Relaxed structures: R32 Ni3Se2(10-11) on Fd-3m C(111)

3 cells of Ni3Se2(10-11) on 10 of C(111), with [1-10-1] along [1-21]; the film is strained by +4.1% and +0.0% in the plane and −1.7% along its normal. The learned potential PET-MAD placed the film on the substrate, for up to three pairs of terminations. DFT then relaxed up to 6 Å on each side of the interface, with the rest of the substrate held and the rest of the film rigid, and the same atoms of each slab alone.

The interface (140 C, 10 H, 27 Ni and 18 Se atoms), relaxed in r2SCAN+rVV10:
195
Lattice="0 4.3586 0 -12.5823 0 0 0 0 40.32" pbc="T T F"
H -11.322 0.726 7.048
H -8.806 0.726 7.048
H -6.29 0.726 7.048
H -3.773 0.726 7.048
H -1.257 0.726 7.048
H -12.581 2.905 7.048
H -10.064 2.905 7.048
H -7.548 2.905 7.048
H -5.031 2.905 7.048
H -2.515 2.905 7.048
C -11.324 0.726 8.148
C -8.807 0.726 8.148
C -6.291 0.726 8.148
C -3.774 0.726 8.148
C -1.258 0.726 8.148
C -10.065 2.905 8.148
C -7.549 2.905 8.148
C -5.032 2.905 8.148
C -2.516 2.905 8.148
C 0 2.905 8.148
C -10.065 1.452 8.633
C -7.549 1.452 8.633
C -5.032 1.452 8.633
C -2.516 1.452 8.633
C 0.001 1.452 8.633
C -11.323 3.631 8.633
C -8.807 3.631 8.633
C -6.29 3.631 8.633
C -3.774 3.631 8.633
C -1.258 3.631 8.633
C -10.066 1.452 10.174
C -7.549 1.452 10.174
C -5.033 1.452 10.174
C -2.516 1.452 10.174
C 0 1.452 10.174
C -11.324 3.632 10.174
C -8.807 3.632 10.174
C -6.291 3.632 10.174
C -3.775 3.632 10.174
C -1.258 3.632 10.174
C -10.066 0 10.687
C -7.549 0 10.687
C -5.033 0 10.687
C -2.516 0 10.687
C 0 0 10.687
C -11.324 2.179 10.687
C -8.807 2.179 10.687
C -6.291 2.179 10.687
C -3.774 2.179 10.687
C -1.258 2.179 10.687
C -10.066 0 12.225
C -7.549 0 12.225
C -5.033 0 12.225
C -2.517 0 12.225
C 0 0 12.225
C -11.324 2.179 12.225
C -8.808 2.179 12.225
C -6.291 2.179 12.225
C -3.775 2.179 12.225
C -1.258 2.179 12.225
C -11.324 0.726 12.738
C -8.808 0.726 12.738
C -6.291 0.726 12.738
C -3.775 0.726 12.738
C -1.258 0.726 12.738
C -10.066 2.906 12.738
C -7.549 2.906 12.738
C -5.033 2.906 12.738
C -2.517 2.906 12.738
C 0 2.906 12.738
C -11.324 0.726 14.279
C -8.808 0.726 14.279
C -6.291 0.726 14.279
C -3.775 0.726 14.279
C -1.258 0.726 14.279
C -10.066 2.906 14.279
C -7.549 2.906 14.279
C -5.033 2.906 14.279
C -2.517 2.906 14.279
C 0 2.906 14.279
C -10.066 1.453 14.793
C -7.549 1.453 14.793
C -5.033 1.453 14.793
C -2.517 1.453 14.793
C 0 1.453 14.793
C -11.324 3.632 14.793
C -8.808 3.632 14.793
C -6.291 3.632 14.793
C -3.775 3.632 14.793
C -1.258 3.632 14.793
C -10.066 1.453 16.334
C -7.549 1.453 16.334
C -5.033 1.453 16.334
C -2.517 1.453 16.334
C 0 1.453 16.334
C -11.324 3.632 16.334
C -8.808 3.632 16.334
C -6.291 3.632 16.334
C -3.775 3.632 16.334
C -1.258 3.632 16.334
C -10.066 0 16.848
C -7.549 0 16.848
C -5.033 0 16.848
C -2.517 0 16.848
C 0 0 16.848
C -11.324 2.179 16.848
C -8.808 2.179 16.848
C -6.291 2.179 16.848
C -3.775 2.179 16.848
C -1.258 2.179 16.848
C -5.033 0.005 18.405
C -2.518 0.001 18.389
C 0.001 0 18.388
C -11.32 2.176 18.398
C -8.811 2.18 18.388
C -6.289 2.178 18.395
C -3.781 2.186 18.399
C -1.26 2.182 18.388
C -10.065 4.351 18.392
C -7.551 4.356 18.391
C -11.318 0.722 18.898
C -8.817 0.724 18.888
C -6.293 0.727 18.915
C -3.771 0.734 18.903
C -1.26 0.725 18.882
C -10.06 2.905 18.918
C -7.548 2.9 18.879
C -5.041 2.915 18.92
C -2.519 2.907 18.89
C 0.001 2.904 18.885
C -8.825 0.719 20.449
C -7.551 2.914 20.418
C -11.323 0.718 20.456
C -6.302 0.722 20.523
C -3.759 0.733 20.458
C -1.258 0.72 20.468
C -10.06 2.91 20.549
C -5.041 2.924 20.526
C -2.511 2.913 20.485
C -0.001 2.903 20.465
C -1.252 3.633 20.839
C -12.579 1.44 20.876
C -7.587 1.47 20.87
C -5.012 1.46 20.931
C -8.766 3.643 20.917
C -10.082 1.441 20.98
C -2.492 1.459 20.968
C -11.339 3.635 20.978
C -6.335 3.63 20.999
C -3.77 3.651 20.969
Se -12.57 1.38 22.898
Se -8.061 1.541 22.855
Se -4.534 1.455 22.945
Ni -11.542 3.631 22.909
Ni -7.329 3.696 22.856
Ni -3.478 3.717 22.885
Ni -10.254 1.483 23.027
Ni -2.303 1.619 22.97
Ni -6.345 1.315 24.228
Se -2.213 3.396 24.846
Ni -8.487 0.198 24.93
Se -10.48 3.345 24.93
Ni -0.056 0.016 25.017
Ni -4.272 0.171 25.104
Se -6.362 3.497 25.167
Se -8.549 1.309 27.021
Se -0.127 1.255 26.985
Ni -11.607 3.4 27.05
Se -4.305 1.333 27.064
Ni -3.225 3.437 27.052
Ni -7.52 3.466 27.128
Ni -10.628 1.251 28.095
Ni -6.434 1.251 28.095
Ni -2.24 1.251 28.095
Ni -8.517 0.176 29.116
Ni -4.323 0.176 29.116
Ni -0.129 0.176 29.116
Se -10.578 3.416 29.118
Se -6.384 3.416 29.118
Se -2.19 3.416 29.118
Se -8.617 1.339 31.131
Se -4.423 1.339 31.131
Se -0.229 1.339 31.131
Ni -11.661 3.447 31.148
Ni -7.467 3.447 31.148
Ni -3.273 3.447 31.148
Ni -10.75 1.282 32.229
Ni -6.555 1.282 32.229
Ni -2.361 1.282 32.229
Ni -8.715 0.058 33.031
Ni -4.521 0.058 33.031
Ni -0.327 0.058 33.031
Se -10.79 3.484 33.337
Se -6.595 3.484 33.337
Se -2.401 3.484 33.337

The strained slab of R32 Ni3Se2(10-11) alone (27 Ni and 18 Se atoms), relaxed in r2SCAN+rVV10:
45
Lattice="0 4.3586 0 -12.5823 0 0 0 0 24" pbc="T T F"
Se -8.443 1.095 6.756
Se -4.249 1.094 6.756
Se -0.055 1.094 6.756
Ni -11.728 3.256 7.037
Ni -7.534 3.256 7.037
Ni -3.34 3.255 7.037
Ni -10.563 1.141 7.867
Ni -6.369 1.141 7.867
Ni -2.175 1.141 7.867
Ni -8.464 0.141 8.935
Ni -4.27 0.141 8.935
Ni -0.076 0.141 8.935
Se -10.505 3.339 8.949
Se -6.311 3.339 8.949
Se -2.117 3.339 8.949
Se -8.501 1.279 10.956
Se -4.307 1.279 10.956
Se -0.113 1.279 10.956
Ni -11.641 3.433 10.986
Ni -7.447 3.433 10.986
Ni -3.253 3.432 10.986
Ni -10.607 1.237 12.015
Ni -6.413 1.237 12.015
Ni -2.219 1.237 12.015
Ni -8.497 0.162 13.036
Ni -4.303 0.162 13.036
Ni -0.109 0.162 13.036
Se -10.558 3.401 13.039
Se -6.363 3.401 13.039
Se -2.169 3.401 13.039
Se -8.597 1.324 15.052
Se -4.403 1.324 15.052
Se -0.209 1.324 15.052
Ni -11.641 3.433 15.068
Ni -7.447 3.433 15.068
Ni -3.253 3.433 15.068
Ni -10.729 1.268 16.149
Ni -6.535 1.268 16.149
Ni -2.341 1.268 16.149
Ni -8.695 0.044 16.952
Ni -4.501 0.044 16.952
Ni -0.306 0.044 16.952
Se -10.769 3.47 17.257
Se -6.575 3.47 17.257
Se -2.381 3.47 17.257
